Relaxed structures from a DFT study of O on C's site at the Si core of the basal 30° Shockley partial in SiC (P63mc)

They can include metastable forms and reference structures, such as a clean host or a free molecule. Learned potentials proposed many of the starting structures, and made any amorphous part.

The defect in the perfect supercell (C447OSi448), relaxed in r2SCAN:
896
Lattice="18.6574 -20.1532 -1.5388 18.6574 20.1532 1.5388 0 0 12.3107" pbc="T T T"
Si 17.764 -17.602 0
C 17.768 -15.717 0
Si 15.989 -15.103 0
Si 21.327 -15.098 0
C 15.99 -13.218 0
C 21.324 -13.214 0
Si 14.213 -12.59 0
Si 19.546 -12.584 0
Si 24.878 -12.59 0
C 14.214 -10.697 0
C 19.546 -10.692 0
C 24.877 -10.697 0
Si 10.659 -10.077 0
Si 15.99 -10.072 0
Si 21.323 -10.07 0
Si 26.655 -10.075 0
C 10.66 -8.189 0
C 15.991 -8.184 0
C 21.323 -8.184 0
C 26.655 -8.187 0
Si 7.105 -7.562 0
Si 12.435 -7.556 0
Si 17.768 -7.553 0
Si 23.101 -7.554 0
Si 28.432 -7.557 0
C 7.107 -5.666 -0.001
C 12.435 -5.662 0
C 17.767 -5.66 0
C 23.101 -5.66 0
C 28.433 -5.663 0
Si 5.326 -5.048 0.004
Si 10.658 -5.04 0
Si 15.99 -5.037 0
Si 21.323 -5.037 0
Si 26.656 -5.039 0
Si 31.989 -5.042 0
C 5.325 -3.153 0
C 10.657 -3.151 0
C 26.657 -3.15 0
C 31.99 -3.152 0.001
C 15.99 -3.15 0
C 21.323 -3.15 0
Si 3.54 -2.536 0.02
Si 8.879 -2.521 0
Si 14.212 -2.52 0
Si 19.546 -2.519 0
Si 24.879 -2.519 0
Si 30.214 -2.521 0.001
C 3.513 -0.622 0.019
C 8.877 -0.625 0.001
C 14.212 -0.626 0
C 19.546 -0.626 0
C 24.88 -0.626 0
C 30.215 -0.625 0
C 35.576 -0.622 0.022
Si 5.318 0.003 0.007
Si 10.656 -0.002 0
Si 15.99 -0.003 0
Si 21.324 -0.003 0
Si 26.657 -0.002 0
Si 31.991 -0.001 0.001
Si 20.438 -17.601 1.544
C 15.105 -15.733 1.539
C 20.435 -15.717 1.54
Si 18.656 -15.098 1.542
C 13.326 -13.224 1.539
C 18.657 -13.214 1.539
C 23.989 -13.218 1.54
Si 16.879 -12.586 1.539
Si 22.213 -12.586 1.54
C 11.549 -10.7 1.539
C 16.879 -10.694 1.539
C 22.212 -10.694 1.539
Si 13.324 -10.074 1.539
Si 18.657 -10.07 1.539
Si 23.99 -10.072 1.539
C 7.995 -8.191 1.539
C 13.325 -8.186 1.539
C 18.657 -8.183 1.539
C 23.989 -8.185 1.539
C 29.32 -8.189 1.539
Si 9.77 -7.558 1.539
Si 15.101 -7.555 1.539
Si 20.434 -7.553 1.539
Si 25.767 -7.556 1.539
C 9.77 -5.663 1.539
C 15.101 -5.661 1.539
C 20.434 -5.66 1.539
C 25.767 -5.662 1.539
C 31.098 -5.665 1.539
Si 7.992 -5.042 1.539
Si 13.323 -5.038 1.539
Si 18.657 -5.037 1.539
Si 23.99 -5.038 1.539
Si 29.322 -5.04 1.539
C 7.99 -3.151 1.539
C 13.323 -3.15 1.539
C 29.323 -3.151 1.539
C 18.657 -3.149 1.539
C 23.99 -3.15 1.539
Si 6.21 -2.524 1.539
Si 11.545 -2.52 1.539
Si 16.879 -2.519 1.539
Si 22.213 -2.519 1.539
Si 27.546 -2.52 1.539
Si 32.884 -2.524 1.539
C 6.208 -0.625 1.539
C 11.545 -0.625 1.539
C 16.879 -0.626 1.539
C 22.213 -0.626 1.539
C 27.547 -0.625 1.539
C 32.884 -0.624 1.539
O 0.89 -0.005 1.536
Si 7.989 -0.001 1.539
Si 13.323 -0.002 1.539
Si 18.657 -0.003 1.539
Si 23.991 -0.002 1.539
Si 29.324 -0.002 1.539
Si 34.653 0.007 1.539
Si 2.689 0.075 1.538
C 2.686 1.939 1.539
C 7.992 1.888 1.539
C 13.324 1.886 1.539
C 18.657 1.885 1.539
C 23.99 1.885 1.539
C 29.322 1.887 1.539
C 34.653 1.897 1.539
Si 4.457 2.549 1.539
Si 9.77 2.518 1.539
Si 15.101 2.516 1.539
Si 20.434 2.515 1.539
Si 25.767 2.517 1.539
Si 31.098 2.52 1.539
C 4.449 4.436 1.539
C 9.771 4.413 1.539
C 15.102 4.41 1.539
C 20.434 4.409 1.539
C 25.766 4.411 1.539
C 31.097 4.415 1.539
Si 7.996 5.039 1.539
Si 13.325 5.034 1.539
Si 18.657 5.032 1.539
Si 23.989 5.033 1.539
Si 29.319 5.037 1.539
C 7.995 6.928 1.539
C 13.325 6.922 1.539
C 18.657 6.919 1.539
C 23.989 6.921 1.539
C 29.319 6.926 1.539
Si 11.55 7.556 1.539
Si 16.88 7.55 1.539
Si 22.211 7.55 1.538
Si 27.541 7.556 1.539
C 11.549 9.45 1.539
C 16.879 9.443 1.539
C 22.212 9.442 1.538
C 27.541 9.45 1.539
Si 13.327 10.072 1.539
Si 18.657 10.065 1.538
Si 23.988 10.067 1.537
C 18.656 11.949 1.537
C 13.327 11.961 1.539
C 23.99 11.952 1.536
Si 15.106 12.589 1.539
Si 20.435 12.578 1.537
C 15.106 14.485 1.539
C 20.437 14.464 1.535
Si 18.656 15.077 1.535
C 18.64 16.93 1.507
Si 16.905 17.617 1.538
Si 18.647 -20.082 1.561
C 18.648 -18.216 1.556
Si 17.763 -17.605 3.091
C 17.766 -15.718 3.083
Si 15.989 -15.104 3.08
Si 21.325 -15.102 3.08
C 15.99 -13.218 3.078
C 21.324 -13.217 3.079
Si 14.213 -12.591 3.078
Si 19.546 -12.585 3.079
Si 24.878 -12.59 3.079
C 14.214 -10.697 3.078
C 19.546 -10.693 3.078
C 24.877 -10.697 3.078
Si 10.659 -10.077 3.078
Si 15.99 -10.072 3.078
Si 21.323 -10.071 3.078
Si 26.655 -10.075 3.078
C 10.66 -8.189 3.078
C 15.991 -8.185 3.078
C 21.323 -8.184 3.078
C 26.655 -8.187 3.078
Si 7.105 -7.562 3.078
Si 12.436 -7.556 3.078
Si 17.767 -7.553 3.078
Si 23.101 -7.554 3.078
Si 28.432 -7.557 3.078
C 7.107 -5.666 3.079
C 12.435 -5.662 3.078
C 17.767 -5.66 3.078
C 23.1 -5.66 3.078
C 28.433 -5.663 3.078
Si 5.326 -5.048 3.074
Si 10.658 -5.04 3.078
Si 15.99 -5.037 3.078
Si 21.323 -5.037 3.078
Si 26.656 -5.039 3.078
Si 31.989 -5.042 3.078
C 5.325 -3.153 3.077
C 10.657 -3.151 3.078
C 26.657 -3.15 3.078
C 31.99 -3.152 3.076
C 15.99 -3.15 3.078
C 21.323 -3.149 3.078
Si 3.54 -2.536 3.058
Si 8.879 -2.521 3.077
Si 14.212 -2.52 3.078
Si 19.546 -2.519 3.078
Si 24.879 -2.519 3.077
Si 30.214 -2.521 3.077
C 3.513 -0.622 3.059
C 8.877 -0.625 3.077
C 14.212 -0.625 3.078
C 19.546 -0.626 3.078
C 24.88 -0.626 3.078
C 30.215 -0.625 3.077
C 35.576 -0.623 3.055
Si 5.318 0.003 3.07
Si 10.656 -0.002 3.078
Si 15.99 -0.003 3.078
Si 21.324 -0.003 3.078
Si 26.657 -0.002 3.078
Si 31.991 -0.001 3.077
C 5.327 1.893 3.077
C 10.658 1.887 3.078
C 15.99 1.885 3.078
C 21.323 1.885 3.078
C 26.656 1.886 3.078
C 31.988 1.889 3.077
Si 7.107 2.521 3.079
Si 12.435 2.517 3.078
Si 17.768 2.515 3.078
Si 23.101 2.516 3.078
Si 28.433 2.518 3.078
Si 33.761 2.526 3.078
C 7.107 4.416 3.078
C 12.436 4.411 3.078
C 17.768 4.409 3.078
C 23.1 4.409 3.078
C 28.432 4.412 3.078
Si 5.334 5.049 3.08
Si 10.66 5.036 3.078
Si 15.991 5.033 3.078
Si 21.323 5.032 3.078
Si 26.654 5.035 3.078
Si 31.983 5.041 3.078
C 10.66 6.925 3.078
C 15.991 6.92 3.078
C 21.323 6.919 3.078
C 26.654 6.923 3.078
Si 19.546 7.549 3.078
Si 8.885 7.558 3.078
Si 14.214 7.552 3.078
Si 24.877 7.553 3.078
Si 30.206 7.559 3.078
C 14.213 9.446 3.078
C 19.546 9.441 3.078
C 24.877 9.446 3.078
C 8.884 9.453 3.078
Si 10.662 10.075 3.078
Si 15.991 10.067 3.078
Si 21.323 10.065 3.078
Si 26.652 10.073 3.078
C 21.325 11.949 3.078
C 15.99 11.952 3.078
Si 12.44 12.593 3.078
Si 17.768 12.578 3.078
Si 23.106 12.578 3.078
C 17.765 14.464 3.078
C 23.112 14.458 3.078
Si 16 15.105 3.078
Si 21.326 15.078 3.078
C 21.357 16.93 3.078
C 16.003 17.001 3.078
Si 19.544 17.464 3.079
C 18.659 -18.26 4.615
Si 20.435 -17.626 4.618
C 15.104 -15.737 4.617
C 20.434 -15.731 4.616
Si 18.658 -15.102 4.62
C 13.326 -13.225 4.617
C 18.658 -13.217 4.618
C 23.988 -13.222 4.617
Si 16.88 -12.589 4.617
Si 22.213 -12.588 4.617
C 11.549 -10.701 4.617
C 16.88 -10.695 4.617
C 22.212 -10.695 4.617
Si 13.325 -10.075 4.617
Si 18.657 -10.071 4.617
Si 23.99 -10.073 4.617
C 7.995 -8.191 4.617
C 13.325 -8.187 4.617
C 18.657 -8.184 4.617
C 23.989 -8.185 4.617
C 29.32 -8.189 4.617
Si 9.77 -7.558 4.617
Si 15.101 -7.555 4.617
Si 20.434 -7.553 4.617
Si 25.767 -7.556 4.617
C 9.77 -5.663 4.617
C 15.101 -5.661 4.617
C 20.434 -5.66 4.616
C 25.767 -5.662 4.616
C 31.098 -5.664 4.616
Si 7.992 -5.041 4.616
Si 13.324 -5.038 4.617
Si 18.657 -5.037 4.616
Si 23.99 -5.037 4.616
Si 29.322 -5.04 4.616
C 7.99 -3.151 4.617
C 13.323 -3.15 4.617
C 29.323 -3.151 4.616
C 18.657 -3.149 4.617
C 23.99 -3.15 4.616
Si 6.211 -2.524 4.614
Si 11.545 -2.52 4.617
Si 16.879 -2.519 4.617
Si 22.213 -2.519 4.616
Si 27.546 -2.52 4.616
Si 32.881 -2.524 4.615
C 0.89 -0.623 4.578
C 6.203 -0.625 4.611
C 11.545 -0.625 4.616
C 16.879 -0.626 4.617
C 22.213 -0.626 4.616
C 27.547 -0.625 4.616
C 32.887 -0.625 4.611
Si 2.663 0.007 4.617
Si 7.987 -0.002 4.614
Si 13.323 -0.002 4.616
Si 18.657 -0.003 4.617
Si 23.991 -0.002 4.617
Si 29.324 -0.002 4.616
Si 34.664 0.002 4.613
C 2.664 1.897 4.616
C 7.992 1.888 4.617
C 13.324 1.886 4.617
C 18.657 1.885 4.617
C 23.99 1.885 4.617
C 29.322 1.887 4.616
C 34.653 1.893 4.616
Si 4.443 2.526 4.617
Si 9.77 2.518 4.617
Si 15.101 2.516 4.617
Si 20.434 2.515 4.617
Si 25.767 2.517 4.617
Si 31.098 2.519 4.616
C 4.442 4.421 4.616
C 9.771 4.413 4.617
C 15.102 4.41 4.617
C 20.434 4.409 4.617
C 25.766 4.411 4.617
C 31.097 4.414 4.617
Si 7.996 5.039 4.617
Si 13.325 5.034 4.617
Si 18.657 5.032 4.617
Si 23.989 5.033 4.617
Si 29.319 5.037 4.617
C 7.996 6.928 4.617
C 13.325 6.922 4.617
C 18.657 6.919 4.617
C 23.989 6.921 4.617
C 29.319 6.926 4.617
Si 11.55 7.556 4.617
Si 16.88 7.55 4.617
Si 22.211 7.55 4.617
Si 27.541 7.556 4.617
C 11.549 9.45 4.617
C 16.879 9.442 4.617
C 22.212 9.442 4.617
C 27.541 9.45 4.617
Si 13.327 10.072 4.617
Si 18.657 10.065 4.617
Si 23.988 10.067 4.618
C 18.656 11.949 4.619
C 13.327 11.961 4.617
C 23.99 11.952 4.62
Si 15.106 12.589 4.617
Si 20.435 12.578 4.619
C 15.106 14.485 4.617
C 20.437 14.464 4.621
Si 18.656 15.076 4.621
C 18.64 16.928 4.65
Si 16.905 17.616 4.617
Si -0.001 0.002 6.148
C 21.317 17.001 6.149
Si 19.534 17.616 6.138
Si 17.771 -17.63 6.155
C 17.77 -15.734 6.155
Si 15.992 -15.111 6.155
Si 21.324 -15.108 6.155
C 15.992 -13.223 6.155
C 21.323 -13.22 6.155
Si 14.214 -12.593 6.155
Si 19.547 -12.586 6.155
Si 24.878 -12.592 6.155
C 14.214 -10.698 6.155
C 19.547 -10.693 6.155
C 24.877 -10.698 6.155
Si 10.66 -10.077 6.155
Si 15.991 -10.072 6.155
Si 21.324 -10.071 6.155
Si 26.655 -10.075 6.155
C 10.66 -8.189 6.156
C 15.991 -8.185 6.155
C 21.323 -8.184 6.155
C 26.655 -8.187 6.155
Si 7.106 -7.56 6.155
Si 12.436 -7.556 6.155
Si 17.768 -7.553 6.155
Si 23.101 -7.554 6.155
Si 28.432 -7.557 6.155
C 7.105 -5.665 6.156
C 12.435 -5.662 6.155
C 17.767 -5.66 6.155
C 23.101 -5.66 6.155
C 28.432 -5.663 6.155
Si 5.327 -5.043 6.154
Si 10.658 -5.039 6.155
Si 15.99 -5.037 6.155
Si 21.323 -5.037 6.155
Si 26.656 -5.039 6.155
Si 31.987 -5.041 6.156
C 5.325 -3.152 6.154
C 10.656 -3.15 6.156
C 26.657 -3.15 6.155
C 31.989 -3.151 6.155
C 15.99 -3.15 6.155
C 21.323 -3.149 6.155
Si 3.547 -2.525 6.15
Si 8.878 -2.521 6.155
Si 14.212 -2.52 6.155
Si 19.546 -2.519 6.155
Si 24.88 -2.519 6.155
Si 30.213 -2.521 6.155
C 3.546 -0.624 6.152
C 8.876 -0.625 6.154
C 14.212 -0.625 6.155
C 19.546 -0.626 6.155
C 24.88 -0.626 6.155
C 30.216 -0.625 6.154
C 35.544 -0.625 6.152
Si 5.324 0 6.154
Si 10.655 -0.002 6.155
Si 15.99 -0.003 6.155
Si 21.324 -0.003 6.155
Si 26.658 -0.002 6.155
Si 31.993 -0.002 6.154
C 5.327 1.89 6.155
C 10.658 1.887 6.155
C 15.99 1.885 6.155
C 21.323 1.885 6.155
C 26.656 1.886 6.155
C 31.988 1.888 6.155
Si 7.106 2.52 6.155
Si 12.435 2.517 6.155
Si 17.768 2.515 6.155
Si 23.101 2.516 6.155
Si 28.433 2.517 6.155
Si 33.761 2.521 6.156
C 7.106 4.415 6.155
C 12.436 4.411 6.156
C 17.767 4.409 6.155
C 23.1 4.409 6.155
C 28.432 4.412 6.155
Si 5.331 5.043 6.156
Si 10.661 5.036 6.155
Si 15.991 5.033 6.155
Si 21.323 5.032 6.155
Si 26.654 5.035 6.155
Si 31.983 5.039 6.156
C 10.661 6.925 6.155
C 15.991 6.92 6.156
C 21.323 6.919 6.156
C 26.654 6.923 6.155
Si 19.546 7.549 6.156
Si 8.885 7.558 6.155
Si 14.214 7.552 6.155
Si 24.877 7.552 6.156
Si 30.206 7.558 6.156
C 14.213 9.445 6.156
C 19.546 9.442 6.156
C 24.878 9.445 6.157
C 8.885 9.453 6.155
Si 10.662 10.075 6.155
Si 15.99 10.067 6.155
Si 21.323 10.066 6.157
Si 26.652 10.073 6.156
C 15.988 11.952 6.156
C 21.324 11.951 6.158
Si 12.44 12.594 6.155
Si 17.766 12.577 6.162
Si 23.098 12.588 6.155
C 17.763 14.457 6.168
C 23.098 14.485 6.155
Si 15.998 15.104 6.156
Si 21.319 15.105 6.151
C 15.996 17 6.154
C 18.658 -18.26 7.695
Si 20.435 -17.626 7.692
C 15.104 -15.736 7.694
C 20.434 -15.731 7.694
Si 18.658 -15.102 7.691
C 13.327 -13.225 7.694
C 18.658 -13.216 7.692
C 23.988 -13.222 7.694
Si 16.88 -12.589 7.694
Si 22.213 -12.588 7.693
C 11.549 -10.701 7.694
C 16.88 -10.695 7.694
C 22.212 -10.695 7.694
Si 13.325 -10.075 7.694
Si 18.657 -10.071 7.694
Si 23.99 -10.073 7.694
C 7.995 -8.191 7.694
C 13.325 -8.187 7.694
C 18.657 -8.184 7.694
C 23.989 -8.185 7.694
C 29.319 -8.189 7.694
Si 9.77 -7.558 7.694
Si 15.101 -7.555 7.694
Si 20.434 -7.553 7.694
Si 25.767 -7.556 7.694
C 9.77 -5.663 7.694
C 15.101 -5.661 7.694
C 20.434 -5.66 7.694
C 25.767 -5.661 7.694
C 31.097 -5.664 7.694
Si 7.992 -5.041 7.694
Si 13.324 -5.038 7.694
Si 18.657 -5.037 7.694
Si 23.99 -5.037 7.694
Si 29.322 -5.04 7.694
C 7.99 -3.151 7.694
C 29.323 -3.15 7.694
C 13.323 -3.15 7.694
C 18.657 -3.149 7.694
C 23.99 -3.15 7.694
Si 6.212 -2.522 7.694
Si 11.545 -2.52 7.694
Si 16.879 -2.519 7.694
Si 22.213 -2.519 7.694
Si 27.546 -2.52 7.694
Si 32.878 -2.523 7.694
C 0.888 -0.625 7.694
C 6.211 -0.625 7.694
C 11.544 -0.625 7.694
C 16.879 -0.626 7.694
C 22.213 -0.626 7.694
C 27.548 -0.625 7.694
C 32.88 -0.625 7.694
Si 2.663 0.001 7.694
Si 7.989 -0.001 7.694
Si 13.322 -0.002 7.694
Si 18.657 -0.003 7.694
Si 23.991 -0.002 7.694
Si 29.326 -0.002 7.694
Si 34.655 -0.001 7.694
C 2.664 1.891 7.694
C 7.992 1.888 7.694
C 13.323 1.886 7.694
C 18.657 1.885 7.694
C 23.99 1.885 7.694
C 29.322 1.887 7.694
C 34.653 1.89 7.694
Si 4.441 2.523 7.694
Si 9.77 2.518 7.694
Si 15.101 2.516 7.694
Si 20.434 2.515 7.694
Si 25.767 2.517 7.694
Si 31.098 2.518 7.694
C 4.441 4.418 7.694
C 9.771 4.413 7.694
C 15.102 4.41 7.694
C 20.434 4.409 7.694
C 25.766 4.411 7.694
C 31.097 4.413 7.694
Si 7.996 5.039 7.694
Si 13.325 5.034 7.694
Si 18.657 5.032 7.694
Si 23.989 5.033 7.694
Si 29.319 5.037 7.694
C 7.996 6.927 7.694
C 13.325 6.922 7.695
C 18.657 6.919 7.694
C 23.989 6.921 7.695
C 29.319 6.925 7.694
Si 11.55 7.556 7.694
Si 16.88 7.551 7.694
Si 22.212 7.551 7.695
Si 27.541 7.556 7.694
C 16.88 9.444 7.695
C 22.212 9.444 7.695
C 27.542 9.45 7.694
C 11.55 9.45 7.694
Si 13.327 10.073 7.694
Si 18.659 10.065 7.696
Si 23.988 10.071 7.694
C 13.327 11.962 7.695
C 18.66 11.95 7.698
C 23.988 11.96 7.695
Si 15.105 12.591 7.694
Si 20.434 12.587 7.694
C 15.104 14.486 7.695
C 20.434 14.484 7.694
Si 18.656 15.104 7.691
C 18.66 17 7.693
Si 16.885 17.628 7.691
Si 17.762 -17.604 9.219
C 17.766 -15.718 9.227
Si 15.989 -15.104 9.231
Si 21.325 -15.102 9.23
C 15.99 -13.218 9.233
C 21.324 -13.216 9.231
Si 14.213 -12.591 9.233
Si 19.546 -12.585 9.232
Si 24.878 -12.59 9.232
C 14.214 -10.697 9.233
C 19.546 -10.693 9.233
C 24.877 -10.697 9.232
Si 10.66 -10.077 9.233
Si 15.99 -10.072 9.233
Si 21.323 -10.071 9.232
Si 26.655 -10.075 9.233
C 10.66 -8.189 9.233
C 15.991 -8.185 9.233
C 21.323 -8.184 9.233
C 26.655 -8.187 9.233
Si 7.106 -7.56 9.233
Si 12.436 -7.556 9.233
Si 17.768 -7.553 9.233
Si 23.101 -7.554 9.233
Si 28.432 -7.557 9.233
C 7.105 -5.665 9.233
C 12.435 -5.662 9.233
C 17.767 -5.66 9.233
C 23.101 -5.66 9.233
C 28.432 -5.663 9.233
Si 5.327 -5.043 9.234
Si 10.658 -5.039 9.233
Si 15.99 -5.037 9.233
Si 21.323 -5.037 9.233
Si 26.656 -5.039 9.233
Si 31.987 -5.041 9.233
C 5.325 -3.152 9.234
C 10.656 -3.15 9.233
C 26.657 -3.15 9.233
C 31.989 -3.151 9.234
C 15.99 -3.15 9.233
C 21.323 -3.15 9.233
Si 3.547 -2.525 9.238
Si 8.878 -2.521 9.233
Si 14.212 -2.52 9.233
Si 19.546 -2.519 9.233
Si 24.88 -2.519 9.233
Si 30.213 -2.521 9.233
C 3.546 -0.624 9.236
C 8.876 -0.625 9.234
C 14.212 -0.625 9.233
C 19.546 -0.626 9.233
C 24.88 -0.626 9.233
C 30.216 -0.625 9.234
C 35.544 -0.625 9.236
Si -0.001 0.002 9.24
Si 5.324 0 9.234
Si 10.655 -0.002 9.234
Si 15.99 -0.003 9.233
Si 21.324 -0.003 9.233
Si 26.658 -0.002 9.233
Si 31.993 -0.002 9.235
C 5.327 1.89 9.233
C 10.658 1.887 9.233
C 15.99 1.885 9.233
C 21.323 1.885 9.233
C 26.656 1.886 9.233
C 31.987 1.888 9.233
Si 7.106 2.52 9.233
Si 12.435 2.517 9.233
Si 17.768 2.515 9.233
Si 23.101 2.516 9.233
Si 28.433 2.518 9.233
Si 33.761 2.521 9.232
C 7.106 4.415 9.233
C 12.436 4.411 9.233
C 17.768 4.409 9.233
C 23.1 4.409 9.233
C 28.432 4.412 9.233
Si 5.331 5.043 9.232
Si 10.66 5.036 9.233
Si 15.991 5.033 9.233
Si 21.323 5.032 9.233
Si 26.654 5.035 9.233
Si 31.983 5.039 9.233
C 10.661 6.925 9.233
C 15.991 6.92 9.233
C 21.323 6.919 9.233
C 26.654 6.923 9.233
Si 19.546 7.549 9.233
Si 8.885 7.558 9.233
Si 14.215 7.554 9.233
Si 24.877 7.553 9.233
Si 30.206 7.558 9.233
C 14.215 9.448 9.233
C 19.547 9.441 9.233
C 24.877 9.448 9.233
C 8.885 9.453 9.233
Si 10.662 10.075 9.233
Si 15.993 10.07 9.233
Si 21.323 10.069 9.233
Si 26.652 10.074 9.233
C 15.993 11.959 9.233
C 21.323 11.958 9.233
Si 12.44 12.594 9.233
Si 17.771 12.588 9.233
Si 23.098 12.591 9.233
C 17.771 14.485 9.233
C 23.098 14.486 9.233
Si 15.995 15.109 9.233
Si 21.32 15.108 9.233
C 15.996 17.001 9.233
C 21.321 17.001 9.233
Si 19.544 17.625 9.233
Si 18.646 -20.079 10.748
C 18.648 -18.215 10.753
Si 20.438 -17.601 10.766
C 15.105 -15.733 10.771
C 20.435 -15.716 10.77
Si 18.656 -15.098 10.769
C 13.326 -13.224 10.772
C 18.657 -13.214 10.771
C 23.989 -13.218 10.77
Si 16.878 -12.586 10.771
Si 22.213 -12.586 10.771
C 11.549 -10.7 10.772
C 16.879 -10.694 10.772
C 22.212 -10.694 10.771
Si 13.324 -10.074 10.772
Si 18.657 -10.07 10.771
Si 23.99 -10.072 10.771
C 7.995 -8.191 10.771
C 13.325 -8.186 10.772
C 18.657 -8.183 10.772
C 23.989 -8.185 10.772
C 29.32 -8.189 10.772
Si 9.77 -7.558 10.772
Si 15.101 -7.554 10.772
Si 20.434 -7.553 10.772
Si 25.767 -7.555 10.772
C 9.77 -5.663 10.772
C 15.101 -5.661 10.772
C 20.434 -5.66 10.772
C 25.767 -5.661 10.772
C 31.098 -5.664 10.772
Si 7.992 -5.041 10.772
Si 13.324 -5.038 10.772
Si 18.657 -5.037 10.772
Si 23.99 -5.038 10.772
Si 29.322 -5.04 10.772
C 7.99 -3.151 10.772
C 13.323 -3.15 10.772
C 29.323 -3.151 10.772
C 18.657 -3.15 10.772
C 23.99 -3.15 10.772
Si 6.211 -2.524 10.775
Si 11.545 -2.52 10.772
Si 16.879 -2.519 10.772
Si 22.213 -2.519 10.772
Si 27.546 -2.52 10.772
Si 32.881 -2.524 10.773
C 0.89 -0.622 10.81
C 6.204 -0.625 10.777
C 11.545 -0.625 10.772
C 16.879 -0.626 10.772
C 22.213 -0.626 10.772
C 27.547 -0.625 10.772
C 32.887 -0.625 10.778
Si 2.663 0.007 10.771
Si 7.987 -0.002 10.774
Si 13.323 -0.002 10.772
Si 18.657 -0.003 10.772
Si 23.991 -0.002 10.772
Si 29.324 -0.002 10.772
Si 34.664 0.002 10.775
C 2.664 1.897 10.772
C 7.992 1.888 10.772
C 13.324 1.886 10.772
C 18.657 1.885 10.772
C 23.99 1.885 10.772
C 29.322 1.887 10.772
C 34.653 1.893 10.772
Si 4.443 2.527 10.771
Si 9.77 2.518 10.772
Si 15.101 2.516 10.772
Si 20.434 2.515 10.772
Si 25.767 2.517 10.772
Si 31.098 2.519 10.772
C 4.442 4.421 10.772
C 9.771 4.413 10.772
C 15.102 4.41 10.772
C 20.434 4.409 10.772
C 25.766 4.411 10.772
C 31.097 4.414 10.772
Si 7.996 5.039 10.771
Si 13.325 5.035 10.772
Si 18.657 5.032 10.772
Si 23.989 5.033 10.772
Si 29.319 5.037 10.772
C 7.996 6.928 10.771
C 13.325 6.922 10.772
C 18.657 6.919 10.772
C 23.989 6.921 10.771
C 29.319 6.926 10.772
Si 11.55 7.556 10.772
Si 16.88 7.551 10.772
Si 22.212 7.551 10.771
Si 27.541 7.556 10.772
C 16.88 9.444 10.772
C 22.212 9.444 10.771
C 11.549 9.45 10.772
C 27.542 9.45 10.772
Si 13.327 10.073 10.772
Si 18.659 10.065 10.771
Si 23.988 10.071 10.772
C 13.327 11.962 10.772
C 18.66 11.95 10.769
C 23.988 11.96 10.771
Si 15.105 12.591 10.772
Si 20.434 12.587 10.772
C 15.104 14.487 10.771
C 20.434 14.484 10.772
Si 18.656 15.104 10.775
C 18.66 17.001 10.773
Si 16.885 17.628 10.775
C 5.327 1.893 12.311
C 10.658 1.887 12.311
C 15.99 1.885 12.311
C 21.323 1.885 12.311
C 26.656 1.886 12.311
C 31.988 1.889 12.311
Si 7.107 2.521 12.309
Si 12.436 2.517 12.311
Si 17.768 2.515 12.311
Si 23.101 2.516 12.311
Si 28.433 2.518 12.311
Si 33.761 2.526 12.31
C 7.107 4.416 12.31
C 12.436 4.411 12.311
C 17.767 4.409 12.311
C 23.1 4.409 12.311
C 28.432 4.412 12.311
Si 5.334 5.049 12.308
Si 10.66 5.037 12.311
Si 15.991 5.033 12.311
Si 21.323 5.032 12.31
Si 26.654 5.035 12.311
Si 31.983 5.041 12.31
C 10.66 6.925 12.311
C 15.991 6.92 12.31
C 21.323 6.919 12.31
C 26.654 6.923 12.311
Si 19.546 7.549 12.31
Si 8.885 7.558 12.31
Si 14.214 7.552 12.311
Si 24.877 7.552 12.31
Si 30.206 7.559 12.311
C 14.213 9.446 12.31
C 19.546 9.442 12.31
C 24.878 9.446 12.309
C 8.885 9.453 12.31
Si 10.662 10.075 12.311
Si 15.991 10.067 12.311
Si 21.323 10.066 12.309
Si 26.652 10.073 12.31
C 15.988 11.952 12.31
C 21.324 11.952 12.309
Si 12.44 12.594 12.311
Si 17.766 12.577 12.304
Si 23.098 12.588 12.311
C 17.763 14.458 12.299
C 23.098 14.485 12.311
Si 15.998 15.104 12.311
Si 21.319 15.105 12.315
C 15.996 17 12.312
C 21.317 17.001 12.317
Si 19.534 17.616 12.329
